Relaxed structures from a DFT study of a Si vacancy near the interface of Si4O5N2 on Si(001)

They can include metastable forms and reference structures, such as a clean host or a free molecule. Learned potentials proposed many of the starting structures, and made any amorphous part.

A periodic cell (H6N22O54Si153, charge -1, net moment 1 μB), relaxed in r2SCAN:
235
Lattice="11.5491 0 0 0 11.5491 0 -0.5436 -0.5228 28.8671" pbc="T T T"
O 10.908 7.295 0.205
O 0.571 11.235 0.19
O 3.418 11.264 0.349
Si 9.221 3.887 0.428
O 5.167 6.028 0.578
Si 10.549 11.509 0.634
Si 2.197 3.516 0.667
Si 4.598 7.543 0.654
Si 5.051 11.277 0.688
Si 5.2 3.262 0.827
Si 9.458 7.475 1.04
Si 2.297 7.56 1.026
Si 1.961 11.304 1.115
O 5.589 8.062 1.838
Si 5.472 5.222 2.022
Si 1.797 5.489 2.015
Si 9.561 9.623 2.013
Si 5.567 1.478 2.193
Si 1.82 1.771 2.227
Si 9.359 5.49 2.208
Si 5.59 9.646 2.316
Si 1.849 9.388 2.396
Si 11.164 1.58 3.075
Si 7.731 1.759 3.246
Si 11.385 5.456 3.389
Si 7.378 5.554 3.426
Si 3.647 5.523 3.499
Si 11.359 9.375 3.522
Si 7.636 9.663 3.452
Si 3.699 1.691 3.598
Si 3.72 9.532 3.75
Si 11.267 3.474 4.648
Si 7.418 3.586 4.749
Si 7.495 7.576 4.7
Si 11.339 11.394 4.731
Si 7.543 -0.005 4.815
Si 11.341 7.398 4.788
Si 3.66 3.638 4.901
Si 3.696 7.472 4.872
Si 3.638 11.427 5.044
Si 1.64 3.585 6.118
Si 9.385 3.637 6.098
Si 9.4 7.482 6.126
Si 5.59 3.656 6.229
Si 1.717 7.476 6.165
Si 5.632 7.517 6.188
Si 1.642 11.396 6.214
Si 5.644 11.392 6.232
Si 9.453 11.405 6.16
Si 9.438 1.753 7.543
Si 1.691 5.539 7.509
Si 9.412 5.562 7.502
Si 1.682 9.434 7.503
Si 9.427 9.445 7.485
Si 1.692 1.74 7.575
Si 5.594 1.739 7.592
Si 5.608 5.595 7.562
Si 5.59 9.446 7.551
Si 3.643 1.724 8.904
Si 7.52 1.728 8.925
Si 11.342 1.748 8.937
Si 3.641 5.586 8.887
Si 7.521 5.585 8.923
Si 11.332 5.591 8.901
Si 3.615 9.457 8.857
Si 7.522 9.453 8.894
Si 11.337 9.453 8.884
Si 3.656 3.645 10.25
Si 3.615 7.554 10.233
Si 7.507 3.647 10.264
Si -0.192 3.663 10.28
Si 7.518 7.543 10.258
Si -0.192 7.552 10.25
Si 3.63 11.35 10.267
Si -0.193 11.359 10.295
Si 7.507 11.358 10.303
Si 5.544 -0.185 11.644
Si 1.749 3.635 11.631
Si 9.422 3.62 11.608
Si 5.578 3.659 11.613
Si 1.719 7.535 11.65
Si 5.556 7.624 11.579
Si 9.446 7.579 11.614
Si 1.741 -0.195 11.679
Si 9.438 -0.179 11.67
Si 9.467 5.592 12.835
Si 5.521 5.671 12.836
Si 5.546 1.735 13.006
Si 9.428 1.738 13.048
Si 1.736 5.565 12.96
Si 1.728 1.733 13.054
Si 1.782 9.441 13.076
Si 5.595 9.494 13.089
Si 9.434 9.471 13.065
Si 7.5 5.759 14.033
Si -0.231 5.425 14.25
Si 3.68 5.657 14.303
Si -0.2 1.696 14.439
Si 7.465 1.711 14.376
Si 3.659 1.796 14.431
Si -0.172 9.406 14.401
Si 3.699 9.442 14.518
Si 7.538 9.605 14.503
Si 7.32 3.848 15.285
Si -0.138 7.35 15.532
Si 7.521 7.532 15.588
Si 3.599 3.794 15.747
Si -0.196 -0.246 15.814
Si 3.726 -0.116 15.815
Si -0.276 3.601 15.837
Si 3.725 7.46 15.869
Si 7.611 -0.028 16.054
Si 9.057 3.853 16.753
Si 5.612 4.439 16.796
Si 9.477 7.072 16.784
Si 1.677 6.873 16.93
Si 1.739 0.166 17.027
H 1.725 1.665 17.04
Si 5.774 6.792 16.953
Si 1.692 4.364 17.069
Si 5.572 -0.046 17.313
N 9.275 5.418 17.432
Si 9.675 -0.042 17.486
O 8.293 2.749 17.78
O 1.374 7.841 18.234
O 5.356 10.11 18.221
O 6.031 3.952 18.347
N 5.642 1.341 18.435
N 9.765 7.628 18.424
O 6.282 6.971 18.513
O 9.478 10.23 18.471
O 10.23 1.112 18.553
Si 6.89 2.598 18.607
O 1.968 3.713 18.563
Si 9.688 6.003 18.965
Si 1.836 -0.053 19.365
Si 9.387 8.933 19.431
O 11.117 5.443 19.489
N 3.552 -0.103 19.626
O 3.415 8.668 19.58
Si 4.425 9.943 19.566
Si 1.805 8.374 19.692
Si 4.531 1.322 19.799
Si 7.128 7.07 19.898
N 1.037 1.488 19.963
Si 1.912 3.043 20.043
N 7.795 8.673 20.02
Si 10.859 1.319 20.055
O 7.392 2.338 20.115
N 8.476 5.935 20.148
N 1.18 9.989 20.057
N 3.477 2.53 20.579
O 1.356 7.105 20.687
O 7.56 -0.282 20.794
Si 0.436 5.713 20.842
O 10.371 9.023 20.774
O 5.415 9.716 20.825
O 10.607 -0.009 20.937
O 10.137 2.5 20.912
H 6.131 6.85 20.946
O 1.311 4.298 20.99
Si 7.022 9.764 21.072
Si 7.043 1.199 21.237
Si -0.098 10.189 21.198
N 5.363 1.159 21.347
Si 9.012 5.677 21.76
H 2.893 0.539 22.1
Si 3.881 1.619 22.085
N 10.747 5.921 22.057
O 8.634 4.18 22.242
Si 9.246 2.688 22.282
O 7.983 1.672 22.463
O 8.097 6.736 22.576
O 7.347 9.319 22.609
O 0.565 10.358 22.68
Si 7.254 7.875 23.347
O 5.664 7.504 23.392
O 10.158 2.459 23.582
O 3.978 2.049 23.654
Si 10.953 6.239 23.75
H 1.181 4.746 23.787
O 10.781 7.819 24.134
Si 1.035 10.903 24.169
N 0.862 5.543 24.323
O 2.544 -0.055 24.375
H 7.08 4.446 24.352
O 3.26 8.178 24.359
O 9.64 5.588 24.469
O 0.071 0.574 24.589
Si 4.738 7.598 24.718
Si 3.612 1.05 24.933
N 7.868 7.824 24.943
Si 10.535 1.704 24.96
N 7.101 5.031 25.175
N 0.903 9.522 25.161
Si 8.389 6.147 25.344
O 4.598 6.11 25.386
Si 10.932 8.806 25.432
O 4.946 0.288 25.45
Si 2.232 8.554 25.578
O 9.847 9.982 25.636
O 9.292 0.991 25.712
N 5.424 8.701 25.85
O -0.423 2.844 25.926
Si 1.357 5.602 25.983
O 3.039 1.972 26.128
Si 7.11 8.91 26.076
N 7.349 10.633 26.119
Si 5.722 5.214 26.177
O 1.855 7.118 26.233
Si 8.967 -0.434 26.421
O 2.458 4.486 26.382
Si 5.973 -0.022 26.698
O 2.998 9.438 26.681
N 5.065 3.739 26.776
O 10.94 7.931 26.782
Si 3.389 3.314 27.015
N 0.022 5.292 27.03
N 8.882 6.211 26.963
Si 4.492 9.163 27.213
O 6.509 1.388 27.287
Si -0.37 3.643 27.33
O 6.292 6.122 27.407
Si 10.471 6.534 27.469
O 7.497 8.436 27.585
Si 6.055 2.834 27.905
N 5.162 10.586 27.921
O 9.285 -0.328 28.029
Si 7.634 6.843 27.973
O 0.692 2.838 28.226
O 9.836 3.609 28.188
O 4.394 7.932 28.239
O 7.378 3.653 28.331
H 1.225 7.296 28.544
N 3.186 2.976 28.721

A periodic cell (H6N22O54Si153), relaxed in r2SCAN:
235
Lattice="11.5491 0 0 0 11.5491 0 -0.5436 -0.5228 28.8671" pbc="T T T"
O 10.903 7.264 0.191
O 0.578 11.201 0.159
O 3.42 11.228 0.313
Si 9.201 4.197 0.436
Si 2.216 3.498 0.634
O 5.166 6.013 0.558
Si 4.602 7.531 0.629
Si 10.557 11.453 0.596
Si 5.052 11.248 0.651
Si 5.208 3.256 0.808
Si 9.456 7.481 1.008
Si 2.301 7.556 0.997
Si 1.969 11.273 1.083
O 5.593 8.047 1.816
Si 5.465 5.217 2.005
Si 1.808 5.479 1.973
Si 9.575 9.612 2.001
Si 5.529 1.462 2.156
Si 1.857 1.748 2.183
Si 9.351 5.566 2.305
Si 5.593 9.633 2.288
Si 1.861 9.372 2.38
Si 11.244 1.57 3.064
Si 7.657 1.821 3.184
Si 11.43 5.449 3.386
Si 7.334 5.582 3.443
Si 7.64 9.672 3.42
Si 3.643 5.518 3.481
Si 11.375 9.363 3.506
Si 3.698 1.681 3.594
Si 3.732 9.525 3.731
Si 11.276 3.464 4.635
Si 7.413 3.604 4.742
Si 7.5 7.605 4.701
Si 11.364 11.38 4.717
Si 7.582 0.021 4.758
Si 11.352 7.398 4.782
Si 3.66 3.635 4.882
Si 3.703 7.468 4.853
Si 3.655 11.416 5.029
Si 1.649 3.579 6.109
Si 9.39 3.635 6.081
Si 9.409 7.483 6.116
Si 9.471 11.413 6.133
Si 5.583 3.66 6.22
Si 1.73 7.471 6.155
Si 5.634 7.523 6.177
Si 1.663 11.389 6.205
Si 5.674 11.41 6.193
Si 9.448 1.753 7.527
Si 1.699 5.535 7.498
Si 5.616 5.599 7.55
Si 9.419 5.56 7.487
Si 1.693 9.429 7.492
Si 5.609 9.463 7.524
Si 9.437 9.451 7.465
Si 1.702 1.734 7.563
Si 5.606 1.74 7.575
Si 3.632 9.462 8.836
Si 3.655 1.722 8.89
Si 7.53 1.726 8.909
Si 11.351 1.745 8.923
Si 3.65 5.584 8.875
Si 7.529 5.581 8.909
Si 11.339 5.587 8.887
Si 7.533 9.455 8.876
Si 11.345 9.454 8.868
Si 3.667 3.642 10.236
Si 7.528 7.542 10.24
Si -0.185 7.551 10.233
Si 3.628 7.556 10.215
Si 7.517 3.645 10.251
Si -0.183 3.66 10.266
Si 3.64 11.349 10.253
Si -0.185 11.356 10.281
Si 7.516 11.357 10.288
Si 5.554 -0.189 11.629
Si 1.759 3.631 11.616
Si 9.431 3.615 11.595
Si 5.588 3.655 11.6
Si 1.729 7.535 11.63
Si 5.567 7.62 11.563
Si 9.455 7.576 11.598
Si 1.75 -0.199 11.664
Si 9.447 -0.183 11.656
Si 9.476 5.588 12.82
Si 5.53 5.667 12.821
Si 1.746 5.563 12.941
Si 1.738 1.729 13.04
Si 5.555 1.73 12.992
Si 9.437 1.733 13.034
Si 9.442 9.466 13.049
Si 1.79 9.437 13.059
Si 5.604 9.489 13.073
Si 7.509 5.753 14.019
Si -0.22 5.42 14.233
Si 3.688 5.651 14.288
Si -0.191 1.688 14.424
Si 7.474 1.703 14.362
Si 3.668 1.789 14.418
Si -0.163 9.399 14.384
Si 3.707 9.435 14.502
Si 7.546 9.598 14.488
Si 7.327 3.84 15.269
Si -0.129 7.344 15.517
Si 7.528 7.525 15.573
Si 3.607 3.788 15.731
Si -0.187 -0.255 15.798
Si 3.734 -0.125 15.8
Si -0.267 3.595 15.82
Si 3.732 7.453 15.855
Si 7.619 -0.038 16.039
Si 9.065 3.843 16.736
Si 5.62 4.429 16.782
Si 9.485 7.064 16.768
Si 5.78 6.782 16.938
Si 1.683 6.866 16.917
Si 1.747 0.153 17.014
H 1.733 1.653 17.027
Si 1.7 4.356 17.054
Si 5.58 -0.06 17.299
N 9.284 5.409 17.412
Si 9.681 -0.055 17.469
O 8.302 2.739 17.763
O 1.377 7.832 18.223
O 5.364 10.097 18.207
O 6.04 3.939 18.331
N 5.651 1.328 18.418
N 9.771 7.617 18.409
O 10.239 1.101 18.532
O 1.975 3.701 18.545
O 6.287 6.96 18.498
O 9.481 10.219 18.456
Si 6.9 2.585 18.592
Si 9.696 5.991 18.946
Si 1.844 -0.067 19.354
Si 9.392 8.921 19.417
O 11.125 5.429 19.471
N 3.56 -0.116 19.611
O 3.42 8.655 19.565
Si 4.432 9.928 19.551
Si 1.811 8.362 19.681
Si 4.54 1.309 19.781
N 1.045 1.475 19.946
Si 7.134 7.054 19.88
Si 10.867 1.308 20.034
Si 1.92 3.029 20.024
N 7.801 8.655 20.009
O 7.402 2.318 20.099
N 8.483 5.917 20.129
N 1.188 9.977 20.054
N 3.485 2.516 20.562
O 1.361 7.092 20.675
O 7.566 -0.302 20.789
Si 0.446 5.697 20.822
O 10.374 9.013 20.762
O 5.42 9.699 20.813
O 10.609 -0.017 20.917
O 10.146 2.489 20.892
H 6.142 6.83 20.933
O 1.321 4.284 20.974
Si 7.026 9.744 21.06
Si 7.05 1.181 21.222
Si -0.098 10.181 21.183
N 5.37 1.145 21.332
Si 9.02 5.652 21.735
N 10.754 5.896 22.04
H 2.896 0.524 22.085
Si 3.886 1.605 22.064
O 8.644 4.159 22.233
Si 9.254 2.666 22.26
O 7.991 1.654 22.449
O 8.11 6.702 22.569
O 7.347 9.29 22.599
O 0.545 10.36 22.678
Si 7.259 7.842 23.324
O 5.67 7.463 23.375
O 3.978 2.034 23.637
O 10.171 2.428 23.561
Si 10.958 6.208 23.728
H 1.216 4.741 23.76
O 10.784 7.788 24.116
Si 1.029 10.89 24.162
H 7.082 4.422 24.327
N 0.859 5.507 24.317
O 3.255 8.136 24.343
O 2.543 -0.077 24.362
O 9.655 5.557 24.469
O 0.08 0.562 24.625
Si 4.737 7.564 24.692
Si 3.612 1.031 24.907
Si 10.513 1.678 24.945
N 7.871 7.786 24.929
N 0.901 9.498 25.147
N 7.11 4.992 25.161
Si 8.395 6.113 25.323
O 4.949 0.272 25.428
O 4.602 6.08 25.374
Si 10.932 8.778 25.406
Si 2.227 8.524 25.558
O 9.845 9.952 25.616
O 9.263 0.957 25.678
N 5.424 8.671 25.822
O 11.032 2.829 25.947
Si 1.352 5.573 25.97
Si 7.108 8.879 26.047
O 3.043 1.95 26.111
N 7.346 10.599 26.097
Si 5.728 5.183 26.152
O 1.838 7.093 26.224
Si 8.961 -0.466 26.392
O 2.463 4.469 26.372
Si 5.973 -0.052 26.667
O 2.996 9.404 26.66
N 5.078 3.706 26.755
O 10.922 7.905 26.762
Si 3.395 3.291 26.988
N 0.016 5.258 27.035
N 8.879 6.158 26.958
Si 4.493 9.137 27.181
O 6.518 1.351 27.274
Si -0.362 3.61 27.34
O 6.297 6.072 27.401
Si 10.47 6.511 27.45
O 7.496 8.407 27.561
Si 6.051 2.79 27.878
Si 7.628 6.822 27.945
N 5.164 10.56 27.891
O 9.284 -0.35 28.007
O 0.734 2.794 28.176
O 4.411 7.909 28.213
O 9.913 3.531 28.345
O 7.411 3.579 28.312
H 1.216 7.301 28.522
N 3.205 2.969 28.699

A periodic cell (H6N22O54Si153), relaxed in r2SCAN:
235
Lattice="11.5491 0 0 0 11.5491 0 -0.5436 -0.5228 28.8671" pbc="T T T"
O 10.91 7.266 0.249
Si 9.304 3.651 0.381
O 3.624 11.248 0.443
Si 2.202 3.558 0.616
O 5.202 5.996 0.555
Si 4.614 7.501 0.641
Si 5.286 11.232 0.717
Si 5.189 3.258 0.79
Si 9.508 1.234 1.022
Si 2.306 7.417 0.971
O 1.203 10.343 0.98
Si 2.22 0.013 1.083
Si 9.441 7.436 1.064
O 5.547 7.998 1.878
Si 5.481 5.193 2.006
Si 1.779 5.428 2.028
Si 9.386 9.634 2.015
Si 9.38 5.352 2.137
Si 5.579 1.481 2.157
Si 1.791 1.887 2.235
Si 1.568 9.21 2.224
Si 5.589 9.576 2.36
Si 7.722 1.627 3.127
Si 11.144 1.605 3.083
Si 11.357 5.43 3.385
Si 7.412 5.48 3.38
Si 3.646 5.506 3.47
Si 11.185 9.319 3.507
Si 7.596 9.503 3.528
Si 3.717 1.669 3.579
Si 3.54 9.586 3.552
Si 7.496 3.517 4.673
Si 11.305 3.479 4.675
Si 7.463 7.458 4.734
Si 11.324 11.354 4.686
Si 11.294 7.363 4.794
Si 3.602 7.509 4.763
Si 7.55 11.449 4.78
Si 3.67 3.628 4.877
Si 3.595 11.386 4.986
Si 1.669 3.567 6.127
Si 9.405 3.594 6.093
Si 9.37 7.425 6.145
Si 1.683 7.459 6.139
Si 5.551 7.491 6.121
Si 9.452 11.374 6.139
Si 5.629 3.584 6.161
Si 1.617 11.378 6.183
Si 5.619 11.368 6.167
Si 9.435 1.713 7.533
Si 1.692 5.527 7.497
Si 9.403 5.516 7.509
Si 5.58 5.553 7.491
Si 1.667 9.416 7.477
Si 5.582 9.419 7.497
Si 9.419 9.412 7.469
Si 1.689 1.71 7.563
Si 5.58 1.696 7.558
Si 3.612 9.439 8.821
Si 3.639 1.694 8.888
Si 7.506 1.695 8.899
Si 11.339 1.721 8.927
Si 3.641 5.546 8.864
Si 7.488 5.563 8.886
Si 11.331 5.561 8.892
Si 7.505 9.431 8.863
Si 11.329 9.43 8.867
Si 3.646 3.615 10.236
Si 7.483 3.625 10.233
Si 3.623 7.531 10.199
Si 7.506 7.52 10.231
Si 11.355 7.529 10.234
Si 11.354 3.637 10.27
Si 3.629 11.322 10.251
Si 7.496 11.332 10.284
Si 11.352 11.333 10.284
Si 5.54 -0.205 11.634
Si 1.743 3.612 11.623
Si 5.568 3.638 11.6
Si 9.405 3.605 11.582
Si 1.724 7.515 11.625
Si 5.553 7.607 11.562
Si 9.438 7.561 11.591
Si 9.43 -0.199 11.653
Si 1.739 11.332 11.666
Si 9.459 5.575 12.815
Si 5.515 5.653 12.82
Si 1.736 5.55 12.944
Si 1.726 1.713 13.045
Si 5.542 1.718 12.997
Si 9.419 1.724 13.027
Si 9.428 9.453 13.049
Si 1.781 9.42 13.062
Si 5.594 9.476 13.08
Si 7.495 5.749 14.019
Si -0.235 5.416 14.233
Si 3.677 5.644 14.293
Si -0.207 1.685 14.424
Si 7.463 1.701 14.366
Si 3.656 1.783 14.425
Si -0.176 9.393 14.389
Si 3.697 9.429 14.509
Si 7.538 9.591 14.496
Si 7.322 3.841 15.275
Si -0.141 7.338 15.524
Si 7.524 7.517 15.58
Si 3.598 3.784 15.741
Si -0.198 -0.253 15.804
Si 3.725 -0.127 15.808
Si -0.277 3.594 15.823
Si 3.728 7.448 15.861
Si 7.613 -0.036 16.046
Si 9.06 3.846 16.748
Si 5.613 4.435 16.785
Si 9.478 7.057 16.785
Si 1.678 6.868 16.923
Si 1.738 0.163 17.02
H 1.724 1.663 17.02
Si 5.779 6.787 16.954
Si 1.689 4.359 17.064
Si 5.574 -0.049 17.305
N 9.28 5.405 17.441
Si 9.678 -0.046 17.487
O 8.294 2.733 17.762
O 1.382 7.841 18.226
O 5.364 10.112 18.217
O 6.037 3.952 18.332
N 5.642 1.343 18.42
N 9.762 7.621 18.42
O 6.294 6.969 18.511
O 9.483 10.222 18.465
O 10.231 1.099 18.564
Si 6.892 2.596 18.594
O 1.955 3.719 18.562
Si 9.686 6 18.975
Si 1.837 -0.048 19.362
Si 9.392 8.929 19.429
O 11.113 5.45 19.515
N 3.554 -0.098 19.615
O 3.427 8.672 19.571
Si 4.433 9.95 19.563
Si 1.818 8.379 19.683
Si 4.529 1.329 19.785
Si 7.131 7.077 19.904
N 1.037 1.492 19.963
Si 1.906 3.052 20.045
N 7.8 8.68 20.023
Si 10.861 1.311 20.067
O 7.392 2.349 20.103
N 1.189 9.991 20.053
N 8.482 5.947 20.165
N 3.476 2.537 20.572
O 1.376 7.115 20.684
O 7.57 -0.266 20.789
O 10.382 9.017 20.768
O 5.424 9.729 20.824
O 10.134 2.489 20.922
Si 0.445 5.735 20.856
O 10.629 -0.014 20.961
O 1.31 4.31 20.999
H 6.131 6.861 20.951
Si 7.032 9.779 21.07
Si 7.041 1.213 21.226
Si -0.083 10.176 21.201
N 5.362 1.162 21.331
Si 9.035 5.706 21.776
H 2.887 0.549 22.095
Si 3.885 1.622 22.072
N 10.766 5.995 22.08
Si 9.243 2.692 22.289
O 8.679 4.202 22.259
O 7.959 1.702 22.461
O 8.112 6.758 22.596
O 7.367 9.348 22.611
O 0.586 10.306 22.69
O 5.692 7.536 23.409
Si 7.282 7.91 23.359
O 4.003 2.033 23.648
O 10.132 2.423 23.597
H 1.197 4.865 23.771
Si 10.959 6.337 23.776
O 10.737 7.901 24.238
Si 1.046 10.878 24.169
H 7.113 4.495 24.335
N 0.875 5.64 24.338
O 2.551 -0.063 24.374
O 3.288 8.214 24.399
O 9.668 5.623 24.477
O 0.054 0.53 24.573
Si 4.77 7.629 24.733
Si 3.635 1.03 24.915
Si 10.555 1.686 24.966
N 7.905 7.862 24.958
N 7.132 5.06 25.173
N 0.924 9.535 25.221
O 4.962 0.253 25.443
O 4.624 6.138 25.4
Si 8.42 6.18 25.35
Si 2.259 8.566 25.623
Si 10.947 8.854 25.57
O 9.353 1.029 25.825
O -0.322 2.844 25.867
N 5.472 8.724 25.868
Si 1.374 5.625 25.992
O 9.932 10.042 26.013
O 3.081 1.959 26.122
Si 7.166 8.938 26.108
Si 5.752 5.232 26.168
N 7.416 10.66 26.187
O 1.917 7.121 26.286
O 2.47 4.483 26.353
Si 8.981 -0.324 26.659
Si 6.004 -0.025 26.679
O 3.034 9.447 26.732
N 5.092 3.753 26.765
O 11.027 7.901 26.861
Si 3.414 3.321 26.973
N 0.044 5.275 27.047
N 8.911 6.224 26.971
Si 4.54 9.161 27.228
O 6.505 1.394 27.265
Si -0.356 3.619 27.279
O 6.318 6.104 27.422
Si 10.494 6.515 27.509
O 7.517 8.428 27.613
Si 6.061 2.831 27.892
N 5.24 10.576 27.925
Si 7.657 6.832 27.985
O 9.819 3.525 28.082
O 0.672 2.804 28.22
O 9.131 0.023 28.286
O 4.436 7.946 28.279
O 7.397 3.546 28.431
H 1.228 7.162 28.5
N 3.182 2.984 28.688

A periodic cell (H6N22O54Si153, charge +1, net moment 1 μB), relaxed in r2SCAN:
235
Lattice="11.5491 0 0 0 11.5491 0 -0.5436 -0.5228 28.8671" pbc="T T T"
O 10.889 7.318 0.128
O 0.578 11.11 0.113
Si 10.542 10.883 0.203
O 3.403 11.295 0.333
Si 9.176 3.934 0.443
Si 2.197 3.535 0.62
O 5.183 6.017 0.564
Si 4.598 7.525 0.629
Si 5.047 11.247 0.62
Si 5.223 3.278 0.783
Si 9.445 7.414 0.969
Si 2.297 7.544 0.993
Si 1.95 11.263 1.096
O 5.578 8.056 1.821
Si 5.485 5.222 2.011
Si 1.81 5.487 2.004
Si 9.593 9.516 2.027
Si 5.527 1.47 2.122
Si 1.767 1.767 2.159
Si 9.379 5.497 2.231
Si 5.576 9.644 2.272
Si 1.887 9.366 2.385
Si 7.554 1.783 3.36
Si 11.42 5.503 3.402
Si 7.388 5.602 3.41
Si 7.619 9.675 3.411
Si 11.358 1.751 3.478
Si 3.664 5.538 3.486
Si 11.415 9.424 3.528
Si 3.666 1.699 3.582
Si 3.745 9.54 3.747
Si 7.53 7.601 4.701
Si 7.603 -0.041 4.837
Si 11.371 3.648 4.842
Si 7.483 3.679 4.78
Si 11.371 7.443 4.798
Si 11.392 11.389 4.834
Si 3.686 3.657 4.886
Si 3.724 7.482 4.868
Si 3.658 11.438 5.032
Si 9.43 7.512 6.136
Si 1.747 3.658 6.228
Si 5.613 3.665 6.228
Si 9.421 3.687 6.174
Si 1.756 7.506 6.177
Si 5.659 7.541 6.182
Si 5.662 11.415 6.228
Si 9.489 11.416 6.217
Si 1.708 11.4 6.279
Si 9.435 5.614 7.546
Si 1.728 9.437 7.545
Si 9.454 9.452 7.52
Si 1.735 1.763 7.612
Si 5.633 1.756 7.596
Si 9.466 1.777 7.578
Si 1.753 5.606 7.573
Si 5.647 5.617 7.56
Si 5.623 9.463 7.552
Si 3.687 1.74 8.926
Si 7.545 1.744 8.945
Si 3.701 5.623 8.922
Si 7.541 5.611 8.946
Si 11.368 5.619 8.929
Si 3.662 9.47 8.881
Si 7.544 9.469 8.911
Si 11.37 9.466 8.906
Si 11.377 1.764 8.962
Si -0.165 -0.177 10.311
Si 3.666 -0.185 10.282
Si 7.531 -0.177 10.318
Si -0.163 3.682 10.294
Si 3.693 3.665 10.262
Si 7.53 3.666 10.276
Si -0.164 7.572 10.276
Si 3.667 7.578 10.268
Si 7.535 7.563 10.28
Si 1.78 3.646 11.636
Si 9.446 3.63 11.615
Si 5.606 3.672 11.629
Si 5.592 7.644 11.614
Si 9.468 7.592 11.626
Si 1.771 -0.185 11.687
Si 5.572 -0.175 11.66
Si 9.463 -0.169 11.679
Si 1.753 7.547 11.661
Si 9.487 5.6 12.839
Si 5.543 5.68 12.85
Si 5.569 1.744 13.014
Si 1.761 5.574 12.964
Si 1.754 1.743 13.057
Si 9.45 1.747 13.052
Si 1.81 9.451 13.08
Si 5.621 9.511 13.11
Si 9.454 9.481 13.071
Si 7.523 5.762 14.041
Si -0.209 5.424 14.247
Si 3.698 5.661 14.309
Si -0.178 1.696 14.437
Si 7.486 1.712 14.377
Si 3.68 1.8 14.435
Si -0.147 9.408 14.394
Si 3.719 9.449 14.527
Si 7.561 9.615 14.511
Si 7.331 3.845 15.281
Si -0.121 7.352 15.521
Si 7.531 7.539 15.585
Si 3.614 3.795 15.745
Si -0.178 -0.25 15.803
Si 3.741 -0.112 15.816
Si -0.261 3.6 15.833
Si 3.734 7.463 15.87
Si 7.626 -0.026 16.053
Si 9.069 3.846 16.744
Si 5.625 4.434 16.795
Si 9.489 7.074 16.766
Si 5.779 6.787 16.939
Si 1.685 6.87 16.926
Si 1.751 0.162 17.022
H 1.733 1.661 17.033
Si 1.705 4.362 17.06
Si 5.585 -0.055 17.311
N 9.286 5.418 17.401
Si 9.685 -0.052 17.467
O 8.307 2.749 17.778
O 1.368 7.835 18.225
O 5.364 10.097 18.209
O 6.043 3.944 18.342
N 5.657 1.331 18.429
N 9.775 7.622 18.406
O 10.249 1.108 18.517
O 1.983 3.7 18.545
O 6.274 6.965 18.499
O 9.477 10.224 18.454
Si 6.904 2.591 18.605
Si 9.699 5.994 18.936
Si 1.846 -0.066 19.358
O 11.13 5.425 19.445
Si 9.386 8.924 19.412
N 3.561 -0.117 19.614
O 3.412 8.654 19.563
Si 4.426 9.925 19.55
Si 1.803 8.362 19.685
Si 4.543 1.307 19.789
N 1.047 1.476 19.946
Si 7.131 7.052 19.873
Si 10.869 1.315 20.021
Si 1.925 3.026 20.023
N 7.797 8.653 20.001
O 7.403 2.317 20.112
N 8.479 5.912 20.11
N 1.183 9.979 20.053
N 3.487 2.515 20.563
O 1.349 7.088 20.674
O 7.559 -0.309 20.788
Si 0.443 5.684 20.802
O 10.365 9.017 20.759
O 5.412 9.691 20.812
O 10.598 -0.01 20.901
O 10.143 2.5 20.87
H 6.143 6.825 20.928
O 1.324 4.281 20.968
Si 7.018 9.737 21.052
Si 7.049 1.173 21.229
Si -0.111 10.188 21.17
N 5.369 1.145 21.346
Si 9.003 5.631 21.712
N 10.74 5.845 22.012
H 2.897 0.522 22.086
Si 3.88 1.609 22.064
Si 9.25 2.666 22.235
O 8.609 4.145 22.215
O 8.007 1.633 22.45
O 8.096 6.68 22.555
O 7.332 9.272 22.59
O 0.524 10.373 22.667
O 5.637 7.447 23.346
Si 7.23 7.817 23.294
O 10.188 2.455 23.53
O 3.946 2.053 23.637
H 1.275 4.718 23.723
Si 10.957 6.133 23.693
O 10.821 7.721 24.046
Si 1.008 10.9 24.145
H 7.054 4.385 24.297
N 0.857 5.442 24.293
O 3.217 8.121 24.322
O 2.52 -0.075 24.357
O 9.644 5.527 24.455
O 0.069 0.574 24.625
Si 4.696 7.535 24.657
Si 3.576 1.044 24.896
Si 10.499 1.691 24.908
N 7.831 7.75 24.903
N 7.082 4.961 25.127
N 0.871 9.5 25.122
O 4.566 6.046 25.331
Si 8.367 6.081 25.287
Si 10.906 8.752 25.289
O 9.783 9.917 25.304
O 4.912 0.282 25.413
Si 2.191 8.521 25.534
O 9.217 0.939 25.575
N 5.375 8.629 25.805
Si 1.334 5.561 25.943
O 10.983 2.811 25.955
Si 7.056 8.833 26.01
N 7.283 10.561 25.994
O 3.004 1.95 26.113
Si 5.7 5.162 26.114
Si 8.913 11.008 26.125
O 1.778 7.096 26.195
O 2.452 4.484 26.397
Si 5.947 -0.061 26.626
N 5.056 3.688 26.734
O 10.821 7.961 26.704
O 2.958 9.39 26.654
N 8.844 6.147 26.923
Si 3.375 3.287 26.985
N -0.02 5.279 26.986
Si 4.459 9.119 27.157
O 6.512 1.326 27.256
Si -0.405 3.634 27.323
O 6.255 6.074 27.356
Si 10.431 6.529 27.386
O 7.466 8.397 27.534
O 9.338 10.913 27.735
Si 6.064 2.788 27.839
Si 7.595 6.799 27.908
N 5.143 10.546 27.86
O 0.734 2.858 28.154
O 4.385 7.917 28.222
O 7.403 3.605 28.255
O 9.895 3.568 28.327
H 1.206 7.302 28.522
N 3.198 2.966 28.709
